Relaxed structures from a DFT study of an adlayer of CH2CHCH2 on Si-terminated PtSi(011) (axes b < a < c)

They can include metastable forms and reference structures, such as a clean host or a free molecule. Learned potentials proposed many of the starting structures, and made any amorphous part.

A slab (C30H50Pt48Si48), relaxed in rev-vdW-DF2 with the first 48 atoms held:
176
Lattice="13.2958 0 0 -5.9615 11.8844 0 0 0 27.5" pbc="T T F"
Si 6.135 1.099 6
Si 12.101 1.52 6
Si 1.321 4.07 6
Si 7.286 4.491 6
Si -3.494 7.041 6
Si 2.472 7.462 6
Si 4.988 10.012 6
Si -2.342 10.433 6
Pt 3.877 0.831 6.859
Pt 8.06 2.352 6.859
Pt -0.938 3.802 6.859
Pt 3.245 5.323 6.859
Pt 7.544 6.773 6.859
Pt -1.569 8.294 6.859
Pt 2.729 9.744 6.859
Pt 6.912 11.265 6.859
Pt 10.164 0.376 7.21
Pt 1.167 1.826 7.21
Pt 5.35 3.347 7.21
Pt 9.648 4.797 7.21
Pt 0.535 6.318 7.21
Pt 4.834 7.768 7.21
Pt -4.279 9.289 7.21
Pt 0.019 10.739 7.21
Si 7.906 0.108 8.069
Si 10.422 2.658 8.069
Si 3.091 3.079 8.069
Si 5.607 5.629 8.069
Si -1.723 6.051 8.069
Si 0.793 8.601 8.069
Si 6.758 9.022 8.069
Si -4.021 11.572 8.069
Si 4.608 0.151 9.099
Si 7.124 2.701 9.099
Si -0.206 3.122 9.099
Si 2.31 5.672 9.099
Si 8.275 6.093 9.099
Si -2.505 8.643 9.099
Si 3.461 9.065 9.099
Si 5.977 11.615 9.099
Pt 0.567 0.984 9.958
Pt 4.866 2.433 9.958
Pt 9.049 3.955 9.958
Pt 0.051 5.405 9.958
Pt 4.234 6.926 9.958
Pt 8.533 8.376 9.958
Pt -0.58 9.897 9.958
Pt 3.719 11.347 9.958
Pt 2.113 3.453 10.243
Pt -2.672 6.393 10.23
Pt 5.781 9.401 10.248
Pt 6.954 0.442 10.253
Pt 11.184 1.958 10.282
Pt 6.352 4.928 10.251
Pt 1.558 7.896 10.278
Pt -3.274 10.874 10.256
Si 6.504 7.253 11.046
Si 2.837 1.31 11.058
Si 8.929 1.641 11.059
Si 4.093 4.633 11.082
Si -0.697 7.588 11.056
Si 7.765 10.579 11.092
Si -1.929 4.243 11.179
Si 1.732 10.178 11.191
Si 8.017 4.172 12.222
Si -0.524 1.241 12.305
Si 5.473 1.601 12.27
Si 3.172 7.171 12.31
Si 9.138 7.591 12.267
Si -1.607 10.134 12.262
Si 0.609 4.6 12.374
Si 4.312 10.537 12.353
Pt 10.434 0.977 13.037
Pt 1.487 2.411 12.978
Pt 5.663 3.898 12.973
Pt 10.006 5.412 12.951
Pt 5.206 8.329 12.976
Pt -3.968 9.883 13.009
Pt 0.383 11.32 13.018
Pt 3.531 0.411 13.132
Pt 7.773 1.894 13.122
Pt 7.221 6.327 13.098
Pt 0.821 6.922 13.05
Pt -1.857 7.856 13.109
Pt 2.962 4.885 13.169
Pt 6.634 10.831 13.189
Pt -1.318 3.424 13.511
Pt 2.426 9.336 13.483
Si 1.282 0.151 14.118
Si 3.721 2.729 14.108
Si 9.608 3.243 14.104
Si 5.008 6.006 14.116
Si 7.41 8.661 14.097
Si 0.054 9.119 14.111
Si -1.097 5.775 14.2
Si 2.609 11.685 14.209
H 3.61 7.687 15.128
H -0.601 1.584 15.199
H 8.331 4.801 15.306
C -0.793 2.618 15.519
C 3.199 8.643 15.474
H 5.433 0.694 15.653
C 8.877 3.941 15.745
H -2.156 10.693 15.671
H 0.152 3.083 15.828
H 4.027 9.303 15.755
H 5.459 4.59 15.933
H -3.686 7.58 15.857
C -0.383 9.415 15.938
C 3.545 2.763 16.013
C 5.327 5.689 15.988
C 7.582 8.449 15.986
H -4.274 10.736 15.982
H 5.009 11.335 15.992
C -4.423 11.831 16.003
H 7.084 2.714 16.057
H 1.126 5.156 16.092
C -0.993 5.863 16.093
C 2.82 11.786 16.09
H 2.535 0.358 16.226
H 2.492 2.443 16.155
H 6.335 6.072 16.21
H 0.38 10.154 16.241
H 3.519 3.833 16.275
H 9.699 4.362 16.338
H 1.557 7.555 16.313
C -1.725 9.927 16.319
H 8.444 0.915 16.371
H 10.596 2.014 16.376
H -1.384 6.846 16.409
H 6.6 8.13 16.377
H 7.725 9.474 16.371
H -1.726 5.118 16.454
C 8.692 7.56 16.457
H -0.16 8.509 16.512
H 2.085 11.096 16.544
C 11.508 2.577 16.597
C 7.922 3.182 16.587
C 2.27 8.345 16.558
C 5.276 1.039 16.68
C 0.337 5.571 16.735
C 4.179 11.524 16.687
H 3.296 5.946 16.818
H 12.825 0.057 16.914
C 4.428 2.027 16.971
C 0.582 0.3 17.081
C 4.359 6.043 17.061
C -2.358 9.543 17.432
H 5.848 0.536 17.463
C 8.652 6.79 17.548
H -3.31 9.975 17.744
C 11.654 3.043 17.847
H 9.511 6.186 17.845
C 2.254 8.83 17.808
C 7.96 3.104 17.923
H 4.326 2.34 18.019
C 0.595 5.756 18.033
C 4.417 11.532 18.002
H -1.935 8.777 18.089
C 0.944 0.858 18.241
H -0.743 3.572 18.162
H 7.774 6.741 18.195
H 2.973 9.571 18.155
C 4.693 6.46 18.286
H 1.987 1.112 18.449
H 5.412 11.346 18.409
H 7.182 2.575 18.477
H 8.757 3.574 18.503
H 1.57 5.515 18.463
H 1.528 8.454 18.535
H 10.887 2.859 18.601
H 5.734 6.581 18.589
H -0.16 6.161 18.714
H 3.621 11.738 18.723
H 0.21 1.087 19.014
H 3.931 6.713 19.024

A slab (C30H50Pt48Si48), relaxed in rev-vdW-DF2 with the first 48 atoms held:
176
Lattice="13.2958 0 0 -5.9615 11.8844 0 0 0 27.5" pbc="T T F"
Si 6.135 1.099 6
Si 12.101 1.52 6
Si 1.321 4.07 6
Si 7.286 4.491 6
Si -3.494 7.041 6
Si 2.472 7.462 6
Si 4.988 10.012 6
Si -2.342 10.433 6
Pt 3.877 0.831 6.859
Pt 8.06 2.352 6.859
Pt -0.938 3.802 6.859
Pt 3.245 5.323 6.859
Pt 7.544 6.773 6.859
Pt -1.569 8.294 6.859
Pt 2.729 9.744 6.859
Pt 6.912 11.265 6.859
Pt 10.164 0.376 7.21
Pt 1.167 1.826 7.21
Pt 5.35 3.347 7.21
Pt 9.648 4.797 7.21
Pt 0.535 6.318 7.21
Pt 4.834 7.768 7.21
Pt -4.279 9.289 7.21
Pt 0.019 10.739 7.21
Si 7.906 0.108 8.069
Si 10.422 2.658 8.069
Si 3.091 3.079 8.069
Si 5.607 5.629 8.069
Si -1.723 6.051 8.069
Si 0.793 8.601 8.069
Si 6.758 9.022 8.069
Si -4.021 11.572 8.069
Si 4.608 0.151 9.099
Si 7.124 2.701 9.099
Si -0.206 3.122 9.099
Si 2.31 5.672 9.099
Si 8.275 6.093 9.099
Si -2.505 8.643 9.099
Si 3.461 9.065 9.099
Si 5.977 11.615 9.099
Pt 0.567 0.984 9.958
Pt 4.866 2.433 9.958
Pt 9.049 3.955 9.958
Pt 0.051 5.405 9.958
Pt 4.234 6.926 9.958
Pt 8.533 8.376 9.958
Pt -0.58 9.897 9.958
Pt 3.719 11.347 9.958
Pt -2.678 6.391 10.234
Pt 5.781 9.394 10.249
Pt 6.956 0.448 10.253
Pt 11.186 1.963 10.262
Pt 2.114 3.453 10.254
Pt 6.353 4.93 10.266
Pt 1.559 7.901 10.275
Pt -3.27 10.872 10.257
Si -0.701 7.589 11.047
Si 2.839 1.31 11.059
Si 8.926 1.651 11.059
Si 4.102 4.628 11.091
Si 6.502 7.249 11.066
Si 7.774 10.57 11.075
Si -1.937 4.243 11.174
Si 1.731 10.185 11.189
Si 8.005 4.181 12.239
Si -1.593 10.146 12.242
Si -0.487 1.226 12.301
Si 5.482 1.638 12.28
Si 3.161 7.156 12.309
Si 9.127 7.591 12.272
Si 4.301 10.524 12.343
Si 0.622 4.587 12.364
Pt 10.46 0.979 12.972
Pt 1.512 2.397 13.012
Pt 5.67 3.93 13.043
Pt 9.984 5.417 12.973
Pt 0.798 6.923 13.007
Pt 5.174 8.326 12.997
Pt -3.951 9.883 13.035
Pt 0.39 11.352 13.013
Pt 3.547 0.404 13.119
Pt 7.793 1.9 13.143
Pt 7.202 6.344 13.141
Pt -1.861 7.866 13.101
Pt 6.64 10.801 13.149
Pt 2.961 4.857 13.168
Pt -1.326 3.417 13.478
Pt 2.374 9.341 13.489
Si 1.31 0.129 14.114
Si 3.763 2.716 14.128
Si 9.626 3.235 14.118
Si 4.965 6.051 14.143
Si 7.44 8.662 14.102
Si 0.028 9.175 14.118
Si -1.101 5.771 14.159
Si 2.674 11.685 14.186
H -0.742 1.537 15.148
H 2.769 7.4 15.186
H 8.217 4.582 15.428
C -0.8 2.58 15.477
C 2.931 8.454 15.458
H 4.006 8.654 15.52
H -1.809 9.745 15.507
H 5.082 10.573 15.585
H 0.207 2.972 15.666
C 8.92 3.818 15.818
H 9.061 6.717 15.8
C -0.759 9.598 15.827
H 1.175 5.019 15.862
H -0.248 11.732 15.873
C 1.088 0.148 16.016
H 3.768 1.182 16.006
C 4.019 2.26 15.975
C -0.885 5.845 16.036
C 7.598 8.359 15.979
C 3.173 11.664 16.009
C 4.729 5.98 16.051
H 5.091 2.326 16.226
H 7.376 2.305 16.2
H 3.779 5.424 16.172
H 6.677 7.788 16.195
H 7.379 11.702 16.169
H -3.7 10.179 16.34
C 4.555 11.173 16.338
H 8.983 0.783 16.432
H 1.13 1.177 16.398
H 6.102 4.29 16.419
H 9.704 4.354 16.375
H -1.552 5.065 16.446
H -1.276 6.808 16.398
C 8.78 7.564 16.436
C 0.517 5.605 16.517
H 4.559 6.978 16.474
H -0.761 8.731 16.504
H 7.514 9.313 16.525
C -0.284 10.836 16.505
H 2.433 11.016 16.512
H 10.695 2.096 16.612
C 11.661 2.601 16.684
C 8.158 2.895 16.698
H 2.136 3.166 16.714
C 5.816 5.28 16.788
H 1.209 8.565 16.817
C 2.289 8.674 16.767
C -3.938 11.153 16.777
C 3.18 2.972 16.987
C 5.146 11.398 17.516
C -3.823 7.793 17.557
C 1.001 6.045 17.68
C 0.054 10.936 17.793
H 6.132 10.996 17.758
C -1.256 3.058 17.89
C 6.429 5.766 17.871
H -2.997 7.142 17.851
C 2.956 8.842 17.92
C 8.325 2.77 18.02
H -0.293 3.55 18.044
H 2.028 5.846 17.985
H 4.042 8.931 17.954
C -3.414 11.476 17.965
H 6.324 0.005 18.227
C 3.6 3.33 18.204
H -4.069 8.619 18.228
H 10.62 0.104 18.297
H 6.173 6.747 18.282
H 2.344 0.554 18.439
H 7.208 5.2 18.382
H 0.39 6.642 18.366
H 4.63 3.161 18.528
H 0.035 10.074 18.465
H -2.749 10.792 18.492
H 7.705 2.094 18.612
H 9.089 3.34 18.553
H 11.4 2.934 18.766
H 2.929 3.813 18.916
H 2.427 8.9 18.875

A slab (C36H60Pt48Si48), relaxed in rev-vdW-DF2 with the first 48 atoms held:
192
Lattice="13.2958 0 0 -5.9615 11.8844 0 0 0 27.5" pbc="T T F"
Si 6.135 1.099 6
Si 12.101 1.52 6
Si 1.321 4.07 6
Si 7.286 4.491 6
Si -3.494 7.041 6
Si 2.472 7.462 6
Si 4.988 10.012 6
Si -2.342 10.433 6
Pt 3.877 0.831 6.859
Pt 8.06 2.352 6.859
Pt -0.938 3.802 6.859
Pt 3.245 5.323 6.859
Pt 7.544 6.773 6.859
Pt -1.569 8.294 6.859
Pt 2.729 9.744 6.859
Pt 6.912 11.265 6.859
Pt 10.164 0.376 7.21
Pt 1.167 1.826 7.21
Pt 5.35 3.347 7.21
Pt 9.648 4.797 7.21
Pt 0.535 6.318 7.21
Pt 4.834 7.768 7.21
Pt -4.279 9.289 7.21
Pt 0.019 10.739 7.21
Si 7.906 0.108 8.069
Si 10.422 2.658 8.069
Si 3.091 3.079 8.069
Si 5.607 5.629 8.069
Si -1.723 6.051 8.069
Si 0.793 8.601 8.069
Si 6.758 9.022 8.069
Si -4.021 11.572 8.069
Si 4.608 0.151 9.099
Si 7.124 2.701 9.099
Si -0.206 3.122 9.099
Si 2.31 5.672 9.099
Si 8.275 6.093 9.099
Si -2.505 8.643 9.099
Si 3.461 9.065 9.099
Si 5.977 11.615 9.099
Pt 0.567 0.984 9.958
Pt 4.866 2.433 9.958
Pt 9.049 3.955 9.958
Pt 0.051 5.405 9.958
Pt 4.234 6.926 9.958
Pt 8.533 8.376 9.958
Pt -0.58 9.897 9.958
Pt 3.719 11.347 9.958
Pt 2.121 3.445 10.223
Pt -2.688 6.384 10.227
Pt 5.803 9.391 10.247
Pt 6.956 0.458 10.263
Pt 11.152 1.97 10.268
Pt 6.375 4.956 10.275
Pt 1.556 7.899 10.272
Pt -3.263 10.87 10.315
Si -0.701 7.591 11.003
Si 2.859 1.305 11.079
Si 4.104 4.64 11.061
Si 6.538 7.253 11.144
Si 7.798 10.535 11.084
Si 8.866 1.69 11.178
Si -1.955 4.24 11.158
Si 1.749 10.193 11.175
Si 9.107 7.573 12.244
Si -1.63 10.139 12.245
Si -0.496 1.249 12.255
Si 5.52 1.639 12.268
Si 7.99 4.161 12.336
Si 0.607 4.603 12.323
Si 3.109 7.175 12.278
Si 4.337 10.543 12.283
Pt 5.102 8.286 12.843
Pt 1.525 2.396 12.918
Pt 10.476 0.992 12.952
Pt 5.635 3.972 12.969
Pt 9.967 5.378 12.962
Pt 0.796 6.951 13.014
Pt -1.861 7.836 13.03
Pt 0.365 11.329 12.971
Pt 2.911 4.886 13.103
Pt 6.679 10.873 13.093
Pt 3.572 0.408 13.162
Pt -3.969 9.808 13.166
Pt 7.246 6.403 13.293
Pt -1.302 3.431 13.433
Pt 7.803 1.909 13.467
Pt 2.405 9.425 13.478
Si 1.346 0.093 14.125
Si 3.679 2.773 14.106
Si 4.962 6.084 14.099
Si 0.058 9.156 14.064
Si -1.075 5.762 14.159
Si 2.803 11.685 14.231
Si 9.708 3.249 14.277
Si 8.091 8.319 14.717
H -0.552 1.559 14.998
H 5.732 1.626 14.953
H 2.949 7.579 15.141
C -0.537 2.603 15.33
C 6.643 2.074 15.374
H 0.499 2.953 15.379
C 3.003 8.631 15.44
H -1.861 9.454 15.357
H 6.325 9.925 15.42
H 6.495 3.154 15.498
H 9.455 6.521 15.509
H -2.916 7.996 15.546
H 4.046 8.94 15.558
H 5.851 8.267 15.727
C -0.834 9.332 15.749
H 5.488 11.876 15.699
H 8.257 4.261 15.824
C 9.437 7.555 15.89
C 6.679 8.971 15.867
C 1.105 0.153 16.03
C 3.625 2.534 16
C 9.308 3.964 16.021
C 4.534 6.018 15.976
H 3.3 1.481 16.097
H 9.875 4.904 16.05
H 3.515 5.609 16.055
C -0.969 5.811 16.051
H 1.24 6.146 16.089
C 3.304 11.823 16.051
H 8.943 0.974 16.247
H 7.447 11.584 16.188
H 1.919 3.939 16.345
H 4.464 7.05 16.349
H -0.779 8.363 16.262
H -0.859 11.447 16.267
H 1.01 1.186 16.386
H 4.631 2.535 16.433
H -1.329 4.827 16.397
H 7.221 6.338 16.404
H -1.721 6.525 16.42
H -3.444 10.379 16.502
C 4.731 11.721 16.476
H 6.913 0.321 16.643
C -1.191 2.644 16.637
C 6.826 1.403 16.67
H 11.094 2.246 16.673
C 0.344 6.084 16.72
H 1.224 8.489 16.705
C 2.274 8.765 16.708
C -0.609 10.463 16.676
H 2.675 11.179 16.683
C 2.739 3.404 16.836
C 5.472 5.255 16.843
C -3.848 11.327 16.873
C 6.761 5.55 16.998
C 6.971 9.145 17.317
C 9.381 3.35 17.386
H 5.029 4.456 17.44
C 9.372 7.543 17.377
H 9.12 2.3 17.501
H 7.752 9.859 17.584
H 7.396 5.031 17.716
C -0.617 2.965 17.806
H 8.577 6.948 17.822
C 5.104 11.606 17.753
C 6.723 1.974 17.882
H 0.405 3.325 17.873
H -2.243 8.768 17.875
C 2.852 9.049 17.885
H 6.626 3.05 18.015
C 0.46 6.252 18.042
H 3.91 9.3 17.956
C -0.252 10.35 17.959
H 5.574 7.754 18.136
H 6.149 11.659 18.056
C -3.473 11.776 18.076
C 2.907 3.548 18.155
C -3.061 8.136 18.214
C 6.349 8.5 18.312
H -0.039 9.379 18.411
H 2.089 0.828 18.477
C 9.675 4.043 18.491
H 9.956 5.098 18.458
H 1.426 6.465 18.503
H -0.166 11.226 18.603
H 4.368 11.491 18.554
H -1.177 2.874 18.739
H 3.71 3.029 18.685
H 2.249 4.186 18.748
H -0.414 6.2 18.698
H -2.761 11.225 18.689
H 6.774 1.372 18.792
H 2.278 9.044 18.815
H -3.178 8.027 19.295
H 6.625 8.686 19.352
H 9.664 3.561 19.471

A slab (C36H60Pt48Si48), relaxed in rev-vdW-DF2 with the first 48 atoms held:
192
Lattice="13.2958 0 0 -5.9615 11.8844 0 0 0 27.5" pbc="T T F"
Si 6.135 1.099 6
Si 12.101 1.52 6
Si 1.321 4.07 6
Si 7.286 4.491 6
Si -3.494 7.041 6
Si 2.472 7.462 6
Si 4.988 10.012 6
Si -2.342 10.433 6
Pt 3.877 0.831 6.859
Pt 8.06 2.352 6.859
Pt -0.938 3.802 6.859
Pt 3.245 5.323 6.859
Pt 7.544 6.773 6.859
Pt -1.569 8.294 6.859
Pt 2.729 9.744 6.859
Pt 6.912 11.265 6.859
Pt 10.164 0.376 7.21
Pt 1.167 1.826 7.21
Pt 5.35 3.347 7.21
Pt 9.648 4.797 7.21
Pt 0.535 6.318 7.21
Pt 4.834 7.768 7.21
Pt -4.279 9.289 7.21
Pt 0.019 10.739 7.21
Si 7.906 0.108 8.069
Si 10.422 2.658 8.069
Si 3.091 3.079 8.069
Si 5.607 5.629 8.069
Si -1.723 6.051 8.069
Si 0.793 8.601 8.069
Si 6.758 9.022 8.069
Si -4.021 11.572 8.069
Si 4.608 0.151 9.099
Si 7.124 2.701 9.099
Si -0.206 3.122 9.099
Si 2.31 5.672 9.099
Si 8.275 6.093 9.099
Si -2.505 8.643 9.099
Si 3.461 9.065 9.099
Si 5.977 11.615 9.099
Pt 0.567 0.984 9.958
Pt 4.866 2.433 9.958
Pt 9.049 3.955 9.958
Pt 0.051 5.405 9.958
Pt 4.234 6.926 9.958
Pt 8.533 8.376 9.958
Pt -0.58 9.897 9.958
Pt 3.719 11.347 9.958
Pt 2.121 3.445 10.23
Pt -2.685 6.386 10.216
Pt 6.959 0.455 10.265
Pt 11.158 1.97 10.264
Pt 6.372 4.957 10.277
Pt 1.56 7.904 10.278
Pt 5.803 9.394 10.25
Pt -3.267 10.871 10.32
Si -0.699 7.596 11.006
Si 2.851 1.308 11.087
Si -1.938 4.239 11.145
Si 4.101 4.642 11.07
Si 6.534 7.254 11.138
Si 7.798 10.533 11.095
Si 8.872 1.684 11.166
Si 1.756 10.19 11.195
Si 9.098 7.567 12.238
Si -1.657 10.132 12.246
Si -0.48 1.254 12.258
Si 5.506 1.624 12.255
Si 7.986 4.131 12.317
Si 0.612 4.614 12.332
Si 3.105 7.186 12.29
Si 4.339 10.534 12.283
Pt 5.101 8.283 12.843
Pt 10.494 0.985 12.934
Pt 9.975 5.372 12.915
Pt 0.332 11.297 12.94
Pt 1.515 2.413 12.95
Pt 5.638 3.95 12.971
Pt 0.798 6.972 13.02
Pt -1.867 7.837 13.027
Pt 2.918 4.899 13.117
Pt 6.686 10.886 13.108
Pt 3.55 0.406 13.17
Pt -3.989 9.786 13.184
Pt 7.242 6.361 13.27
Pt -1.306 3.432 13.436
Pt 7.803 1.847 13.454
Pt 2.413 9.448 13.532
Si 3.677 2.779 14.11
Si -1.069 5.765 14.145
Si 4.975 6.084 14.11
Si 0.057 9.173 14.106
Si 1.347 0.091 14.153
Si 9.679 3.262 14.219
Si 2.885 11.691 14.272
Si 8.059 8.233 14.706
H 5.666 1.628 14.86
H -0.632 1.56 15.055
H 2.973 7.586 15.205
C 6.632 1.837 15.335
H -3.396 6.81 15.295
H -1.904 9.482 15.269
C -0.641 2.608 15.374
H 6.387 9.938 15.405
H 0.39 2.965 15.472
C 3.005 8.644 15.491
H 8.392 4.668 15.555
H 4.039 8.967 15.643
H 6.632 2.877 15.679
H 5.797 8.311 15.692
H 5.584 11.818 15.693
C 6.676 8.952 15.831
C -0.94 9.223 15.75
C 9.259 4.076 15.916
C 9.388 7.566 15.917
C 3.763 2.649 16.009
C -0.919 5.792 16.037
C 4.669 5.965 16.001
H 1.288 6.143 15.998
H -0.998 8.167 16.039
C 1.132 0.202 16.055
H 10.054 4.807 16.114
H 3.714 5.415 16.115
H -3.187 8.381 16.059
C 3.408 11.882 16.086
H 6.559 4.812 16.222
H 0.78 11.708 16.171
H 9.096 1.05 16.271
H 3.734 1.571 16.258
H 4.765 2.981 16.319
H 1.932 3.908 16.341
H -5.824 11.653 16.252
H 1.061 1.251 16.374
H -1.262 4.801 16.375
H 4.465 6.952 16.44
C 6.676 0.877 16.455
H -1.669 6.484 16.454
H -3.384 10.457 16.526
C 4.835 11.713 16.486
H 10.915 2.306 16.671
C 11.942 2.666 16.655
C 0.42 6.046 16.663
H 1.171 8.505 16.669
C 2.211 8.818 16.712
H 2.767 11.283 16.745
C 2.763 3.396 16.84
C 5.741 5.271 16.786
H -1.054 11.128 16.826
C -3.82 11.386 16.907
C -0.827 10.072 16.962
H 8.177 2.547 17.078
C 8.884 3.366 17.168
H 8.227 6.273 17.302
C 9.042 7 17.251
C 7.007 9.073 17.277
H 7.9 9.648 17.537
C 6.496 1.165 17.753
C -0.798 2.984 17.835
C 5.224 11.598 17.758
H 0.234 3.323 17.913
C 2.7 9.212 17.899
C 0.593 6.151 17.985
H 3.745 9.499 18.017
H 6.275 11.596 18.045
H 6.39 2.191 18.112
C 5.748 5.181 18.121
H 5.389 7.955 18.085
C -3.48 11.818 18.126
C 2.877 3.482 18.17
C -0.614 9.61 18.199
C 6.291 8.537 18.269
C 9.302 3.683 18.399
H 1.575 6.354 18.414
C -3.591 7.307 18.374
H -2.788 8.05 18.381
H -0.407 8.555 18.394
H 6.441 0.37 18.499
H 2.053 0.85 18.539
H 10.005 4.497 18.58
H 6.555 4.668 18.647
H 4.497 11.548 18.574
H 3.696 2.989 18.699
H 4.958 5.63 18.728
H -0.25 6.056 18.677
H -2.773 11.265 18.745
H -1.369 2.896 18.761
H 2.161 4.045 18.771
H 2.062 9.256 18.784
H -0.622 10.278 19.063
H 8.946 3.121 19.266
H 9.434 6.857 19.331
H 6.601 8.649 19.311

A slab (C36H60Pt48Si48), relaxed in rev-vdW-DF2 with the first 48 atoms held:
192
Lattice="13.2958 0 0 -5.9615 11.8844 0 0 0 27.5" pbc="T T F"
Si 6.135 1.099 6
Si 12.101 1.52 6
Si 1.321 4.07 6
Si 7.286 4.491 6
Si -3.494 7.041 6
Si 2.472 7.462 6
Si 4.988 10.012 6
Si -2.342 10.433 6
Pt 3.877 0.831 6.859
Pt 8.06 2.352 6.859
Pt -0.938 3.802 6.859
Pt 3.245 5.323 6.859
Pt 7.544 6.773 6.859
Pt -1.569 8.294 6.859
Pt 2.729 9.744 6.859
Pt 6.912 11.265 6.859
Pt 10.164 0.376 7.21
Pt 1.167 1.826 7.21
Pt 5.35 3.347 7.21
Pt 9.648 4.797 7.21
Pt 0.535 6.318 7.21
Pt 4.834 7.768 7.21
Pt -4.279 9.289 7.21
Pt 0.019 10.739 7.21
Si 7.906 0.108 8.069
Si 10.422 2.658 8.069
Si 3.091 3.079 8.069
Si 5.607 5.629 8.069
Si -1.723 6.051 8.069
Si 0.793 8.601 8.069
Si 6.758 9.022 8.069
Si -4.021 11.572 8.069
Si 4.608 0.151 9.099
Si 7.124 2.701 9.099
Si -0.206 3.122 9.099
Si 2.31 5.672 9.099
Si 8.275 6.093 9.099
Si -2.505 8.643 9.099
Si 3.461 9.065 9.099
Si 5.977 11.615 9.099
Pt 0.567 0.984 9.958
Pt 4.866 2.433 9.958
Pt 9.049 3.955 9.958
Pt 0.051 5.405 9.958
Pt 4.234 6.926 9.958
Pt 8.533 8.376 9.958
Pt -0.58 9.897 9.958
Pt 3.719 11.347 9.958
Pt 2.125 3.452 10.234
Pt -2.684 6.387 10.219
Pt 5.8 9.396 10.246
Pt 6.956 0.451 10.269
Pt 11.154 1.97 10.267
Pt 6.365 4.955 10.268
Pt 1.56 7.9 10.28
Pt -3.262 10.869 10.309
Si -0.697 7.593 11.011
Si 2.856 1.309 11.074
Si -1.938 4.24 11.142
Si 4.094 4.645 11.097
Si 6.533 7.254 11.123
Si 7.8 10.533 11.079
Si 8.867 1.684 11.168
Si 1.751 10.187 11.194
Si 9.127 7.577 12.227
Si -0.5 1.255 12.251
Si 5.509 1.619 12.262
Si 7.991 4.141 12.306
Si 0.619 4.608 12.338
Si 3.121 7.17 12.298
Si -1.626 10.135 12.253
Si 4.327 10.517 12.287
Pt 5.124 8.275 12.847
Pt 10.47 0.965 12.933
Pt 1.503 2.417 12.93
Pt 9.981 5.383 12.92
Pt 5.645 3.948 12.961
Pt 0.805 6.944 13.025
Pt -1.844 7.841 13.044
Pt 0.366 11.308 12.983
Pt 3.549 0.402 13.149
Pt -3.969 9.796 13.146
Pt 6.676 10.874 13.081
Pt 2.938 4.897 13.191
Pt 7.272 6.376 13.239
Pt -1.331 3.416 13.429
Pt 7.804 1.883 13.458
Pt 2.408 9.39 13.516
Si 1.315 0.091 14.094
Si 3.637 2.745 14.13
Si -1.07 5.748 14.148
Si 5.007 6.061 14.118
Si 0.064 9.161 14.126
Si 9.662 3.289 14.231
Si 2.823 11.673 14.237
Si 8.068 8.279 14.689
H 5.683 1.789 14.861
H -0.636 1.533 15.033
H 3.046 7.52 15.199
C 6.648 1.954 15.349
H -3.261 7.007 15.3
H -1.872 9.523 15.329
C -0.689 2.577 15.364
H 0.323 2.972 15.503
C 2.993 8.581 15.484
H 5.778 8.964 15.522
H 8.289 4.623 15.565
H 6.988 10.232 15.619
H 5.507 11.613 15.642
H 6.672 2.989 15.716
H 3.995 8.988 15.654
C -0.913 9.205 15.784
C 6.803 9.168 15.849
C 9.204 4.098 15.921
C 9.401 7.66 15.926
C 1.237 0.324 15.986
C 3.786 2.582 16.024
C -0.912 5.743 16.042
H 1.314 5.923 15.977
C 5.228 6.314 16.011
H -1.027 8.143 16.031
H 1.463 1.4 16.111
H 9.949 4.883 16.101
H 6.324 6.306 16.133
H 4.911 7.355 16.143
H -3.3 8.56 16.147
H 0.717 11.803 16.106
C 3.335 11.813 16.057
H -2.802 11.153 16.241
H 9.04 0.977 16.28
H 4.067 1.548 16.285
H 4.679 3.187 16.257
H 0.233 0.211 16.418
C 6.649 0.96 16.437
H -1.33 4.777 16.37
C 4.762 11.598 16.446
H 1.958 3.763 16.544
H -1.604 6.483 16.478
H 10.834 2.191 16.59
C 11.845 2.594 16.617
C 0.451 5.882 16.656
H 1.174 8.283 16.652
C 2.179 8.695 16.698
H 2.681 11.202 16.694
C -3.712 11.449 16.771
C 2.688 3.046 16.932
H 3.512 5.393 17.04
C -0.738 9.986 17.037
H -0.856 11.065 16.958
H 8.231 2.51 17.097
C 4.601 5.504 17.078
C 8.882 3.374 17.181
H 8.305 6.215 17.222
C 9.073 6.992 17.22
C 7.033 8.965 17.306
C 6.473 1.202 17.746
H 8.003 9.325 17.65
C 5.156 11.515 17.718
C -0.951 2.929 17.815
H 0.059 3.317 17.922
C 2.626 9.141 17.883
C 0.652 5.941 17.977
H 5.212 8.071 18.009
H 3.641 9.517 18.004
H 6.206 11.439 17.996
H 6.403 2.218 18.143
C 5.278 4.958 18.094
C -3.818 11.2 18.081
C 2.638 2.687 18.22
H 6.365 5.052 18.174
C 6.21 8.445 18.225
C -0.59 9.453 18.254
C 9.271 3.725 18.411
H 1.653 6.045 18.401
C -3.59 7.267 18.369
H -2.829 8.049 18.426
H -0.476 8.377 18.405
H 6.389 0.383 18.462
H 4.438 11.555 18.542
H 3.368 1.992 18.642
H 9.928 4.576 18.592
H -3.025 10.689 18.628
H -4.706 11.502 18.646
H 11.749 2.817 18.723
H -0.186 5.897 18.68
H 1.986 9.13 18.767
H 1.874 3.072 18.898
H 4.763 4.39 18.872
H -0.546 10.085 19.144
H 8.945 3.147 19.279
H 9.451 6.749 19.296
H 6.537 8.37 19.265
